Relaxed crystal structures

MgZnSi2As4 (I-4), relaxed in r2SCAN+rVV10:
{"group": "I-4", "cell": {"a": 5.728, "c": 10.848}, "sites": [["Mg", "2a", 0, 0, 0], ["Zn", "2c", 0, 0.5, 0.25], ["Si", "2b", 0, 0, 0.5], ["Si", "2d", 0, 0.5, 0.75], ["As", "8g", 0.2257, 0.2424, 0.6283]]}

CdZnGe2P4 (I-4), relaxed in r2SCAN+rVV10:
{"group": "I-4", "cell": {"a": 5.575, "c": 10.781}, "sites": [["Cd", "2a", 0, 0, 0], ["Zn", "2c", 0, 0.5, 0.25], ["Ge", "2b", 0, 0, 0.5], ["Ge", "2d", 0, 0.5, 0.75], ["P", "8g", 0.2315, 0.2377, 0.6303]]}

Zn2SnGeAs4 (I-4), relaxed in r2SCAN+rVV10:
{"group": "I-4", "cell": {"a": 5.743, "c": 11.447}, "sites": [["Zn", "2a", 0, 0, 0], ["Zn", "2c", 0, 0.5, 0.25], ["Sn", "2b", 0, 0, 0.5], ["Ge", "2d", 0, 0.5, 0.75], ["As", "8g", 0.2359, 0.2387, 0.8698]]}
